Relaxed surfaces of BiAgTi2O6 (R3)

Miller indices refer to the conventional cell with roughly a = 5.5 Å, c = 13.7 Å. A slab's termination, or an adsorbate's site, needn't be the most stable one. Unless it was free, the lattice is the bulk crystal's, which may come from another functional.

A (01-12) slab (6 Ag, 6 Bi, 36 O and 12 Ti atoms), relaxed in r2SCAN+rVV10 with the first 24 atoms held:
60
Lattice="5.4724 0 0 0 11.0612 0 0 0 26.3694" pbc="T T F"
Ag 0 3.046 11.074
Ag 0 8.577 11.074
Bi 2.736 0.519 11.24
Bi 2.736 6.05 11.24
O 1.258 1.631 12.609
O 1.258 7.162 12.609
O 1.536 4.465 12.67
O 1.536 9.996 12.67
Ti 0 0.278 12.997
Ti 2.736 3.109 13.042
Ti 0 5.808 12.997
Ti 2.736 8.64 13.042
O 3.898 1.318 13.058
O 4.272 4.133 13.147
O 3.898 6.849 13.058
O 4.272 9.664 13.147
O 0.316 0.073 14.847
O 0.316 5.604 14.847
O 2.401 2.946 14.853
O 2.401 8.476 14.853
Ag 2.736 0.339 14.964
Ag 2.736 5.869 14.964
Bi 0 3.342 15.13
Bi 0 8.873 15.13
Bi 0.551 2.979 7.306
O 2.555 2.165 7.724
O 4.468 4.335 8.274
O 4.008 9.805 8.546
O 5.311 1.57 8.595
O 1.492 4.385 8.719
O 4.021 7.032 8.708
Ti 3.033 3.357 8.931
Ti 5.413 5.959 9.097
O 1.351 7.139 9.1
Ti 2.78 8.471 9.13
O 1.43 9.899 9.066
Ti 5.363 10.821 9.129
O 3.081 2.756 10.686
O 5.146 5.613 10.835
O 5.057 0.045 10.894
O 3.067 8.347 10.891
O 4.001 10.012 16.367
O 4.376 1.799 16.472
O 4.002 4.428 16.459
O 4.422 7.347 16.58
O 1.166 4.068 16.905
O 1.078 9.631 16.859
Ti 5.379 0.314 16.992
Ti 2.784 3.092 17.001
O 1.699 6.978 17.007
Ti 2.692 8.621 17.008
Ti 0.184 5.99 17.113
O 1.695 1.133 17.217
O 4.768 0.302 18.683
O 2.876 9.221 18.715
O 3.015 2.722 18.778
O 5.464 5.97 18.904
Bi 2.693 0.471 19.033
Ag 4.304 4.287 19.207
Ag 4.392 7.802 19.186

A (01-12) slab (3 Ag, 3 Bi, 18 O and 6 Ti atoms), relaxed in r2SCAN+rVV10 with the first 10 atoms held:
30
Lattice="5.4724 0 0 0 5.5306 0 0 0 25.0006" pbc="T T F"
O 3.995 4.339 11.24
O 4.272 1.642 11.301
Ti 2.736 2.985 11.628
Ti 0 0.286 11.674
O 1.161 4.026 11.689
O 1.536 1.31 11.778
O 5.137 0.122 13.485
O 3.052 2.781 13.478
Ag 0 3.046 13.595
Bi 2.736 0.519 13.761
O 1.537 1.367 7.414
O 1.19 4.062 7.643
Ti 0.157 0.303 7.873
O 4.316 1.633 7.887
Ti 2.639 2.905 7.903
O 4.009 4.292 8.006
Bi 5.341 3.228 9.448
Ag 2.83 0.208 9.568
O 0.358 0.095 9.672
O 2.437 2.724 9.673
O 1.241 1.639 15.169
O 1.594 4.498 15.159
Ti 5.459 0.289 15.384
Ti 2.7 3.098 15.453
O 3.91 1.279 15.707
O 4.39 3.985 15.778
O 2.113 3.026 17.287
Ag 2.573 0.449 17.362
O 0.368 5.502 17.398
Bi 0.057 3.461 17.551

A (02-21) slab (5 Ag, 5 Bi, 30 O and 10 Ti atoms), relaxed in r2SCAN+rVV10 with the first 17 atoms held:
50
Lattice="5.4724 0 0 -2.7362 9.215 0 0 0 26.1856" pbc="T T F"
Ti 0 1.968 11.249
O 3.995 0.445 11.479
O 3.052 4.991 11.832
Ag 0 5.281 11.826
O 1.161 0.351 12.019
Ti 0 8.597 12.403
O 1.536 7.242 12.673
O -0.336 2.584 12.96
Bi 2.736 3.06 13.043
O -1.2 7.142 13.246
Ti 2.736 6.169 13.584
O 1.258 4.647 13.814
Ag 0 0.268 14.16
O 0.316 9.193 14.167
O 3.898 4.553 14.354
Ti 0 3.583 14.737
O 1.536 2.228 15.008
O -0.104 1.499 7.12
O -1.243 7.966 7.881
Ti -2.638 9.156 8.019
Bi 0.041 3.4 8.085
O 2.098 3.261 8.541
O 1.354 8.204 8.558
Ti -0.155 6.926 9.027
Ag 2.863 1.107 9.2
O -1.486 5.545 9.158
O 1.218 5.597 9.54
O 0.493 0.685 9.623
Ti 2.637 4.497 9.92
O 4.475 2.948 9.976
O -0.383 7.617 10.645
Bi 2.697 8.006 10.849
O 1.519 2.982 11.056
O 2.357 6.813 15.251
Bi 0.001 7.346 15.36
O 4.299 2.227 15.904
Ti 2.624 1.176 16.04
O -1.459 8.834 16.16
O 0.451 4.444 16.356
Ag 2.801 4.396 16.584
O 1.152 8.847 16.714
Ti 2.675 7.763 17.313
O -1.492 6.246 17.479
O 2.01 1.891 17.615
Ti 0.021 5.288 17.923
Bi -0.103 1.889 17.972
O 1.31 6.565 18.123
Ag -0.143 8.447 18.711
O -2.372 8.793 18.688
O -0.135 3.841 18.964

A (10-14) slab (4 Ag, 4 Bi, 24 O and 8 Ti atoms), relaxed in r2SCAN+rVV10 with the first 16 atoms held:
40
Lattice="5.4724 0 0 0 7.7804 0 0 0 25.6924" pbc="T T F"
Bi 0 2.211 11.207
Ti 2.736 0.121 11.409
Ag 0 5.932 11.443
Ti 2.736 3.964 11.474
O 2.401 1.929 11.599
O 3.052 5.812 11.706
O 4.272 3.618 12.812
O 1.258 7.445 12.88
O 3.898 0.11 13.2
O 1.536 4.09 13.152
Bi 2.736 6.06 13.972
Ti 0 0.033 14.239
Ag 2.736 2.001 14.208
Ti 0 3.97 14.174
O 5.137 5.778 14.364
O 0.316 1.88 14.471
O 0.988 7.751 7.289
O 1.353 4.138 7.654
O 3.701 0.485 7.795
Ag 2.543 2.33 7.834
Bi 2.466 6.528 8.122
Ti 5.292 0.237 8.635
O 5.045 5.946 8.784
Ti 0.108 4.192 8.871
O 0.232 2.061 9.049
O 1.666 7.483 9.945
O 3.943 3.645 10.132
O 4.35 0.266 10.54
O 1.155 4.159 10.457
O 4.028 3.642 15.62
O 1.365 7.301 15.651
O 4.153 0.271 15.919
O 1.229 3.871 16.462
Bi 0.017 2.105 16.95
Ag 5.439 5.803 16.941
Ti 2.671 7.617 16.884
Ti 3.025 4.11 17.083
O 3.144 5.909 17.538
O 1.964 1.147 17.8
O 3.964 3.215 18.245

A (10-11) slab (3 Ag, 3 Bi, 18 O and 6 Ti atoms), relaxed in r2SCAN+rVV10 with the first 12 atoms held:
30
Lattice="5.4724 0 0 -2.7362 4.8063 0 0 0 27.8655" pbc="T T F"
O 2.401 0.007 11.564
O 1.161 2.405 11.826
Ti 2.736 1.744 12.632
O 4.272 0.691 13.527
Ag 0 3.372 13.738
O 3.052 3.122 13.885
O 1.536 0.882 14.076
Ti 0 0.196 14.844
O 1.258 3.783 15.785
Bi 2.736 2.022 15.881
O -0.336 1.565 16.04
O -1.575 3.963 16.302
O 4.334 0.793 7.258
Ti -0.105 0.191 8.44
Ag 2.782 1.699 8.749
O -1.252 3.851 8.949
O 0.475 1.612 9.483
O 1.509 4.189 9.66
Ti -0.119 3.431 10.283
O 3.994 2.232 11.299
Bi 0.049 0.491 11.5
Ti 0.006 3.313 17.086
O 1.511 2.203 17.966
Ag 0.129 0.255 18.316
O 0.273 4.688 18.385
O -1.049 2.415 18.628
Ti 2.789 2.072 19.3
O 2.347 3.685 20.115
Bi 0.215 3.816 20.345
O 2.737 1.023 20.803

A (2-1-13) slab (5 Ag, 5 Bi, 30 O and 10 Ti atoms), relaxed in r2SCAN+rVV10 with the first 20 atoms held:
50
Lattice="5.5306 0 0 2.7074 9.0836 0 0 0 26.4169" pbc="T T F"
Ti 5.701 6.543 11.186
Ag 2.93 0.775 11.793
O 5.537 0.519 12.037
O 7.057 5.618 12.037
O 4.223 5.393 12.211
Ti 2.869 4.09 12.399
O 1.194 2.941 12.777
Bi 3.111 7.315 12.815
O 5.372 7.722 12.935
O 3.91 2.641 13.018
Ti 5.701 1.598 13.53
Ag 5.638 4.913 14.137
O 1.526 0.673 14.38
O 2.714 4.657 14.38
O 4.223 0.448 14.554
Ti 5.577 8.228 14.743
O 3.902 7.079 15.121
Bi 3.111 2.37 15.159
O 5.372 2.776 15.278
O 6.617 6.779 15.361
O 6.022 6.152 6.998
O 3.076 1.106 7.36
Ti 5.638 4.697 7.937
O 4.024 3.825 7.979
Bi 5.94 8.093 8.106
O 1.332 3.391 8.319
O 2.53 8.244 8.294
Ti 3.056 2.311 8.608
Ag 2.911 5.664 9.338
O 5.603 5.472 9.636
O 4.419 1.444 9.655
O 1.569 1.145 9.794
Ti 2.825 8.981 9.941
O 6.635 7.918 10.448
Bi 6.037 2.966 10.474
O 2.712 3.56 10.628
O 3.852 7.505 10.684
Ti 2.903 5.807 15.918
O 5.54 8.84 16.681
Ag 2.834 9.071 16.671
O 4.176 4.758 16.766
Ti 5.542 3.224 17.048
O 6.761 4.601 17.235
Bi 5.98 6.793 17.628
O 2.528 6.934 17.557
O 1.169 1.88 17.687
O 4.053 2.314 17.913
Ti 2.761 0.929 18.113
Ag 2.912 4.206 18.67
O 5.634 8.854 19.333

A (10-11) slab (12 Ag, 12 Bi, 72 O and 24 Ti atoms), relaxed in r2SCAN+rVV10 with the first 48 atoms held:
120
Lattice="10.9448 0 0 -5.4724 9.6127 0 0 0 27.8655" pbc="T T F"
O 2.401 0.007 11.564
O 7.873 0.007 11.564
O -0.336 4.814 11.564
O 5.137 4.814 11.564
O 1.161 2.405 11.826
O 6.634 2.405 11.826
O -1.575 7.212 11.826
O 3.898 7.212 11.826
Ti 2.736 1.744 12.632
Ti 8.209 1.744 12.632
Ti 0 6.55 12.632
Ti 5.472 6.55 12.632
O 4.272 0.691 13.527
O 9.745 0.691 13.527
O 1.536 5.497 13.527
O 7.008 5.497 13.527
Ag 0 3.372 13.738
Ag 5.472 3.372 13.738
Ag -2.736 8.178 13.738
Ag 2.736 8.178 13.738
O 3.052 3.122 13.885
O 8.525 3.122 13.885
O 0.316 7.928 13.885
O 5.789 7.928 13.885
O 1.536 0.882 14.076
O 7.008 0.882 14.076
O -1.2 5.688 14.076
O 4.272 5.688 14.076
Ti 0 0.196 14.844
Ti 5.472 0.196 14.844
Ti -2.736 5.002 14.844
Ti 2.736 5.002 14.844
O 1.258 3.783 15.785
O 6.731 3.783 15.785
O -1.478 8.589 15.785
O 3.995 8.589 15.785
Bi 2.736 2.022 15.881
Bi 8.209 2.022 15.881
Bi 0 6.828 15.881
Bi 5.472 6.828 15.881
O -0.336 1.565 16.04
O 5.137 1.565 16.04
O -3.072 6.371 16.04
O 2.401 6.371 16.04
O -1.575 3.963 16.302
O 3.898 3.963 16.302
O -4.311 8.769 16.302
O 1.161 8.769 16.302
O 5.732 0.798 6.808
Ag 6.756 2.624 6.779
O 2.996 5.604 6.808
Ag 4.02 7.43 6.779
O 7.629 4.518 6.86
O 4.893 9.324 6.86
Ti 5.627 0.167 8.396
Ti -2.724 4.804 8.448
Ti 2.891 4.974 8.396
Ti -5.46 9.611 8.448
O -1.301 3.776 9.018
O 4.297 3.921 8.984
O -4.037 8.582 9.018
O 1.561 8.727 8.984
Ag 8.281 1.756 9.183
Ag 5.545 6.562 9.183
O 0.272 1.596 9.425
O 1.424 4.25 9.401
O -2.464 6.403 9.425
O -1.312 9.056 9.401
O 5.89 1.591 9.537
O 3.154 6.397 9.537
O 6.946 4.189 9.648
O 4.21 8.996 9.648
Ti 0.032 3.443 10.246
Ti -2.704 8.25 10.246
Ti 5.37 3.423 10.363
Ti 2.634 8.229 10.363
O 9.445 2.225 11.336
O 6.708 7.032 11.336
O 4.018 2.257 11.353
O 1.282 7.064 11.353
Bi 0.053 0.502 11.459
Bi 5.471 0.504 11.492
Bi -2.683 5.309 11.459
Bi 2.735 5.311 11.492
Ti 0.005 3.311 17.085
Ti 5.479 3.313 17.087
Ti -2.731 8.117 17.085
Ti 2.743 8.12 17.087
O 1.511 2.203 17.965
O 6.981 2.204 17.967
O -1.225 7.009 17.965
O 4.245 7.011 17.967
Ag 0.13 0.254 18.316
Ag 5.601 0.254 18.316
Ag -2.606 5.061 18.316
Ag 2.865 5.061 18.316
O 0.272 4.688 18.384
O 5.744 4.69 18.385
O -2.464 9.494 18.384
O 3.008 9.496 18.385
O -1.05 2.414 18.628
O 4.423 2.414 18.628
O -3.786 7.22 18.628
O 1.686 7.221 18.628
Ti 2.788 2.071 19.299
Ti 8.26 2.072 19.3
Ti 0.052 6.877 19.299
Ti 5.524 6.878 19.3
O 2.347 3.684 20.114
O 7.819 3.685 20.115
O -0.389 8.49 20.114
O 5.083 8.491 20.115
Bi 0.215 3.816 20.344
Bi 5.686 3.816 20.345
Bi -2.522 8.622 20.344
Bi 2.95 8.623 20.345
O 2.736 1.022 20.802
O 8.207 1.023 20.802
O 0 5.829 20.802
O 5.471 5.829 20.802
